Relaxed structures: Pm-3m ThRh3(111) on Fm-3m Au(111)

1 cell of ThRh3(111) on 4 of Au(111), with [01-1] along [10-1]; the film is strained by +0.4% and +0.4% in the plane and −0.3% along its normal. The learned potential PET-MAD placed the film on the substrate, for up to three pairs of terminations. DFT then relaxed up to 6 Å on each side of the interface, with the rest of the substrate held and the rest of the film rigid, and the same atoms of each slab alone.

The interface (20 Au, 15 Rh and 5 Th atoms), relaxed in r2SCAN+rVV10:
40
Lattice="5.8147 0 0 -2.9074 5.0357 0 0 0 34.56" pbc="T T F"
Au 0.001 1.676 6.595
Au 2.909 1.676 6.595
Au -1.452 4.194 6.595
Au 1.455 4.194 6.595
Au 1.454 2.514 9.023
Au 4.361 2.514 9.023
Au 0 5.032 9.023
Au 2.908 5.032 9.023
Au 1.454 0.839 11.394
Au 4.361 0.839 11.394
Au 0 3.357 11.394
Au 2.907 3.357 11.394
Au 0.012 1.677 13.683
Au 2.919 1.661 13.767
Au -1.428 4.203 13.766
Au 1.452 4.203 13.767
Au 0.022 0.02 16.079
Au -1.412 2.503 16.083
Au 1.456 2.504 16.08
Au 0.022 5.033 16.332
Rh 1.384 0.892 18.505
Rh 4.451 0.884 18.512
Rh 0.017 3.275 18.512
Th 2.921 3.362 18.633
Th 0.028 5.033 20.797
Rh 0.027 0.009 20.885
Rh -1.43 2.518 20.889
Rh 1.471 2.51 20.886
Th 0.027 1.677 23.207
Rh 2.934 1.676 23.207
Rh -1.429 4.195 23.208
Rh 1.487 4.192 23.201
Rh 1.505 0.823 25.531
Rh 4.368 0.822 25.533
Rh 0.027 3.379 25.537
Th 2.937 3.355 25.551
Rh 0.029 0.049 27.788
Rh -1.383 2.488 27.785
Rh 1.448 2.495 27.788
Th 0.032 5.031 27.949

The strained slab of Pm-3m ThRh3(111) alone (15 Rh and 5 Th atoms), relaxed in r2SCAN+rVV10:
20
Lattice="5.8147 0 0 -2.9074 5.0357 0 0 0 23.04" pbc="T T F"
Th 2.906 3.376 6.777
Rh 1.425 0.875 6.934
Rh 4.394 0.881 6.936
Rh -0.002 3.337 6.937
Th 2.919 0.013 9.164
Rh 1.492 2.543 9.182
Rh 4.342 2.549 9.181
Rh -2.893 5.019 9.181
Th 0.013 1.692 11.522
Rh 2.92 1.692 11.522
Rh -1.443 4.21 11.523
Rh 1.473 4.207 11.517
Rh 1.491 0.838 13.846
Rh 4.354 0.837 13.848
Rh 0.013 3.394 13.852
Th 2.923 3.37 13.866
Rh 0.015 0.065 16.104
Rh -1.397 2.503 16.101
Rh 1.434 2.51 16.103
Th 2.925 0.011 16.264
